Relaxed structures: R-3m B13C2(0001) on P63/mmc Cr2AlC(0001)

1 cell of B13C2(0001) on 4 of Cr2AlC(0001), with [1-210] along [11-20]; the film is strained by +0.1% and +0.1% in the plane and +0.2% along its normal. The learned potential PET-MAD placed the film on the substrate, for up to three pairs of terminations. DFT then relaxed up to 6 Å on each side of the interface, with the rest of the substrate held and the rest of the film rigid, and the same atoms of each slab alone.

The interface (8 Al, 39 B, 14 C and 16 Cr atoms), relaxed in r2SCAN+rVV10:
77
Lattice="5.6485 0 0 -2.8242 4.8917 0 0 0 38.4" pbc="T T F"
Al -0.005 1.637 7.566
Al 2.819 1.637 7.566
Al -1.417 4.082 7.566
Al 1.407 4.082 7.566
Cr 1.412 0.818 9.742
Cr 4.236 0.818 9.742
Cr 0 3.264 9.742
Cr 2.824 3.264 9.742
C 0 0.004 10.8
C 2.824 0.004 10.8
C -1.412 2.45 10.8
C 1.412 2.45 10.8
Cr 0.001 1.633 11.881
Cr 2.825 1.633 11.881
Cr -1.411 4.079 11.881
Cr 1.413 4.079 11.881
Al 1.417 0.82 13.961
Al 4.233 0.82 13.962
Al 0 3.264 13.953
Al 2.825 3.259 13.961
Cr 0.003 1.629 16.056
Cr 2.827 1.631 16.085
Cr -1.41 4.077 16.057
Cr 1.417 4.078 16.056
C 0.003 0 17.085
C -1.409 2.448 17.11
C 1.413 2.447 17.11
C 0.002 4.891 17.11
Cr 1.376 0.794 18.209
Cr 4.276 0.794 18.208
Cr 0.002 3.262 18.164
Cr 2.826 3.306 18.208
B 0.002 1.553 19.64
B -1.48 4.117 19.64
B 1.481 4.116 19.64
C 2.826 1.631 20.293
B 1.479 0.854 20.531
B 4.172 0.854 20.53
B 2.825 3.186 20.531
B 0.001 1.681 21.31
B -1.368 4.051 21.31
B 1.369 4.052 21.31
C 0 3.262 21.633
B 0.913 0.527 22.341
B 4.736 0.529 22.341
B 2.824 3.839 22.341
B 0.001 3.262 23.064
B 1.916 1.103 23.65
B 3.74 1.106 23.653
B 2.824 2.683 23.651
C 0.001 3.262 24.467
B -1.376 2.475 24.743
B 1.371 2.463 24.742
B 0.004 4.849 24.741
B 1.375 0.789 25.348
B 4.279 0.8 25.348
B 2.818 3.306 25.348
C 0 0.001 25.626
B 2.819 0.587 26.413
B 3.73 2.149 26.417
B 1.924 2.16 26.415
B -2.736 4.841 27.043
B 0.896 2.748 27.663
B -0.903 2.699 27.765
B 0.033 4.326 27.763
C -2.726 4.837 28.485
B 0.025 1.518 28.732
B 1.521 4.116 28.733
B -1.388 4.06 28.878
B 1.55 2.37 29.15
B 2.94 0.056 29.513
B 4.247 2.317 29.512
C 2.839 1.623 29.865
B -0.615 3.619 30.33
B 0.189 2.157 30.391
B 1.05 3.65 30.393
B 1.817 2.213 30.853

The strained slab of R-3m B13C2(0001) alone (39 B and 6 C atoms), relaxed in r2SCAN+rVV10:
45
Lattice="5.6485 0 0 -2.8242 4.8917 0 0 0 25.6" pbc="T T F"
B 0.003 0.927 7.246
B -2.017 4.423 7.243
B 2.022 4.424 7.242
C 2.827 1.626 8.02
B 2.827 3.172 8.146
B 1.489 0.853 8.15
B 4.165 0.854 8.15
B 0.003 1.705 8.79
B -1.341 4.032 8.784
B 1.346 4.033 8.784
C 0.003 3.257 9.103
B 0.93 0.527 9.845
B 4.724 0.529 9.845
B 2.826 3.815 9.843
B 0.004 3.265 10.553
B 1.918 1.096 11.167
B 3.739 1.1 11.169
B 2.825 2.675 11.166
C 0.001 3.256 11.967
B -1.376 2.468 12.243
B 1.372 2.456 12.242
B 0.004 4.843 12.242
B 1.376 0.782 12.848
B 4.279 0.793 12.848
B 2.818 3.3 12.849
C 2.824 4.886 13.126
B 2.82 0.58 13.914
B 3.731 2.143 13.917
B 1.924 2.154 13.916
B -2.736 4.835 14.543
B 0.896 2.741 15.164
B -0.903 2.692 15.266
B 0.034 4.319 15.264
C -2.726 4.83 15.985
B 0.025 1.511 16.233
B 1.522 4.109 16.234
B -1.388 4.054 16.379
B 1.55 2.363 16.65
B 2.941 0.05 17.013
B 4.248 2.31 17.013
C 2.839 1.616 17.366
B -0.614 3.612 17.831
B 0.19 2.15 17.892
B 1.05 3.644 17.894
B 1.818 2.206 18.353

The interface (8 Al, 39 B, 14 C and 16 Cr atoms), relaxed in r2SCAN+rVV10:
77
Lattice="5.6485 0 0 -2.8242 4.8917 0 0 0 38.4" pbc="T T F"
Al -0.005 1.637 7.574
Al 2.819 1.637 7.574
Al -1.417 4.082 7.574
Al 1.407 4.082 7.574
Cr 1.412 0.818 9.75
Cr 4.236 0.818 9.75
Cr 0 3.264 9.75
Cr 2.824 3.264 9.75
C 0 0.004 10.808
C 2.824 0.004 10.808
C -1.412 2.45 10.808
C 1.412 2.45 10.808
Cr 0.001 1.633 11.889
Cr 2.825 1.633 11.889
Cr -1.411 4.079 11.889
Cr 1.413 4.079 11.889
Al 1.403 0.823 13.97
Al 4.249 0.821 13.976
Al 0.003 3.251 13.976
Al 2.83 3.26 13.95
Cr 1.455 4.053 16.027
Cr 0.011 1.626 16.111
Cr 2.824 1.658 16.053
Cr -1.435 4.065 16.053
C 0.032 4.875 17.005
C 1.424 2.437 17.184
C 4.179 2.48 17.151
C -2.81 4.888 17.184
Cr 4.179 0.81 18.109
Cr -0.023 3.315 18.109
Cr 1.518 0.756 18.2
Cr 2.722 3.322 18.29
B 1.138 4.235 19.593
B 3.087 0.93 20.044
B -0.674 4.199 20.044
B 1.247 0.91 20.156
C 2.14 3.657 20.701
B 2.135 2.117 21.119
B -2.178 4.43 21.119
B 0.75 4.458 21.238
B 0.675 1.241 21.739
B 3.564 1.277 21.763
B -0.737 3.612 21.763
C -0.696 2.032 22.029
B 2.115 1.484 22.817
B -1.641 4.765 22.817
B 0.179 4.787 22.839
B -0.707 2.038 23.485
B 2.1 2.632 24.113
B 1.194 4.199 24.118
B 3.005 4.206 24.113
C -0.727 2.049 24.91
B 4.915 0.462 25.185
B 0.649 2.839 25.185
B 3.551 2.848 25.187
B 2.104 2.004 25.791
B -2.104 4.523 25.792
B 0.643 4.513 25.791
C 2.097 0.419 26.069
B 1.186 3.152 26.871
B 3.011 3.156 26.874
B 2.095 4.735 26.873
B 2.096 0.442 27.484
B 4.921 0.991 28.192
B 0.191 2.581 28.189
B 4.003 2.583 28.19
C 2.098 0.428 28.925
B 3.442 1.203 29.249
B -0.729 3.764 29.237
B 0.752 1.2 29.25
B 4.922 0.331 29.883
B 0.766 2.916 29.879
B 3.429 2.917 29.876
C 2.096 3.687 29.991
B 0.089 1.586 30.789
B 4.106 1.588 30.788
B -0.726 2.997 30.777

The strained slab of R-3m B13C2(0001) alone (39 B and 6 C atoms), relaxed in r2SCAN+rVV10:
45
Lattice="5.6485 0 0 -2.8242 4.8917 0 0 0 25.6" pbc="T T F"
B 2.092 2.497 7.232
B 1.224 1.076 7.697
B 2.958 1.076 7.697
B -0.734 4.55 7.778
C 2.091 3.677 8.201
B -2.248 4.517 8.579
B 0.781 4.516 8.579
B 2.091 2.155 8.908
B -0.734 3.669 9.23
B 0.593 1.274 9.354
B 3.589 1.274 9.354
C -0.733 2.12 9.61
B -1.662 4.788 10.343
B 0.194 4.787 10.343
B 2.092 1.44 10.433
B -0.733 2.113 11.058
B 2.094 2.621 11.698
B 1.193 4.188 11.67
B 2.988 4.191 11.671
C -0.732 2.042 12.475
B 0.644 2.833 12.749
B 4.909 0.456 12.75
B 3.546 2.841 12.751
B 2.098 1.998 13.356
B -2.11 4.516 13.357
B 0.637 4.507 13.356
C 2.091 0.412 13.634
B 1.181 3.145 14.436
B 3.006 3.15 14.439
B 2.089 4.728 14.438
B 2.091 0.435 15.049
B 4.916 0.984 15.757
B 0.185 2.575 15.754
B 3.997 2.576 15.755
C 2.092 0.422 16.49
B 0.746 1.193 16.815
B 3.436 1.196 16.814
B -0.734 3.757 16.802
B 4.916 0.325 17.448
B 0.761 2.909 17.444
B 3.423 2.911 17.441
C 2.091 3.68 17.556
B -0.732 2.991 18.341
B 0.083 1.58 18.354
B 4.101 1.582 18.353

The interface (8 Al, 39 B, 14 C and 16 Cr atoms), relaxed in r2SCAN+rVV10:
77
Lattice="5.6485 0 0 -2.8242 4.8917 0 0 0 38.4" pbc="T T F"
Al -0.005 1.637 7.621
Al 2.819 1.637 7.621
Al -1.417 4.082 7.621
Al 1.407 4.082 7.621
Cr 1.412 0.818 9.796
Cr 4.236 0.818 9.796
Cr 0 3.264 9.796
Cr 2.824 3.264 9.796
C 0 0.004 10.854
C 2.824 0.004 10.854
C -1.412 2.45 10.854
C 1.412 2.45 10.854
Cr 0.001 1.633 11.935
Cr 2.825 1.633 11.935
Cr -1.411 4.079 11.935
Cr 1.413 4.079 11.935
Al 1.414 0.818 14.002
Al 4.236 0.813 14.02
Al 0.005 3.267 14.018
Al 2.82 3.266 14.019
Cr 0.043 1.608 16.114
Cr 2.78 1.603 16.124
Cr -1.409 4.127 16.118
Cr 1.41 4.078 16.113
C -1.409 2.449 17.077
C 0.034 0.023 17.218
C 2.793 0.023 17.236
C 1.414 2.413 17.23
Cr 4.244 0.826 18.193
Cr -0.003 3.26 18.195
Cr 2.83 3.269 18.199
Cr 1.465 0.857 18.922
B -0.53 1.945 19.802
B 3.37 1.943 19.796
B -1.404 3.459 19.804
B 1.447 4.072 19.836
B 0.563 1.32 20.947
B -1.396 4.715 20.948
B 2.288 1.318 20.952
C 1.427 4.082 21.401
B 1.426 2.537 21.929
B 0.09 4.855 21.929
B 2.767 4.855 21.926
B -0.035 1.665 22.576
B 2.889 1.667 22.576
B -1.395 4.024 22.578
C -1.397 2.452 22.845
B 0.502 0.285 23.604
B 2.354 0.289 23.606
B 1.425 1.889 23.606
B -1.399 2.451 24.286
B 1.414 3.032 24.932
B 0.525 4.614 24.933
B 2.34 4.599 24.928
C -1.397 2.451 25.723
B 4.244 0.864 25.998
B -0.021 3.241 25.997
B 2.881 3.249 26
B 0.049 0.033 26.605
B 2.796 0.024 26.604
B 1.433 2.406 26.604
C 1.425 0.822 26.978
B 4.249 0.211 27.645
B 0.542 3.57 27.646
B 2.316 3.573 27.648
B 1.42 0.833 28.442
B 4.252 1.43 28.877
B -0.515 2.953 28.875
B 3.372 2.953 28.877
C 1.432 0.811 29.913
B 0.045 1.616 29.927
B 2.82 1.617 29.933
B -1.396 4.104 29.93
B 4.256 0.67 30.388
B 0.149 3.336 30.383
B 2.715 3.33 30.393
C 1.431 4.077 30.705

The strained slab of R-3m B13C2(0001) alone (39 B and 6 C atoms), relaxed in r2SCAN+rVV10:
45
Lattice="5.6485 0 0 -2.8242 4.8917 0 0 0 24" pbc="T T F"
B 3.141 2.246 6.538
B -1.749 3.579 6.56
B -0.862 2.175 6.823
B 2.301 3.57 7.205
B 2.223 1.402 7.618
B 0.403 1.451 7.643
B -1.457 4.806 7.616
C 1.413 4.132 8.261
B 2.87 0.033 8.617
B 5.575 0.054 8.726
B 1.375 2.567 8.734
B -0.082 1.732 9.34
B 2.827 1.697 9.316
B -1.418 4.126 9.31
C -1.459 2.531 9.584
B 2.323 0.346 10.361
B 0.497 0.357 10.394
B 1.398 1.918 10.398
B -1.435 2.514 11.033
B 1.378 3.096 11.678
B 0.488 4.678 11.68
B 2.304 4.662 11.675
C -1.434 2.514 12.47
B 4.207 0.927 12.745
B -0.058 3.305 12.744
B 2.844 3.313 12.746
B 0.013 0.096 13.351
B 2.76 0.087 13.351
B 1.397 2.47 13.351
C 1.389 0.885 13.724
B 4.212 0.275 14.392
B 0.506 3.633 14.393
B 2.28 3.637 14.395
B 1.384 0.896 15.189
B 4.216 1.493 15.623
B -0.552 3.016 15.621
B 3.335 3.016 15.623
C 1.395 0.875 16.66
B 0.008 1.679 16.674
B 2.783 1.68 16.68
B -1.432 4.167 16.677
B 4.22 0.733 17.134
B 0.113 3.399 17.129
B 2.679 3.394 17.14
C 1.395 4.141 17.451
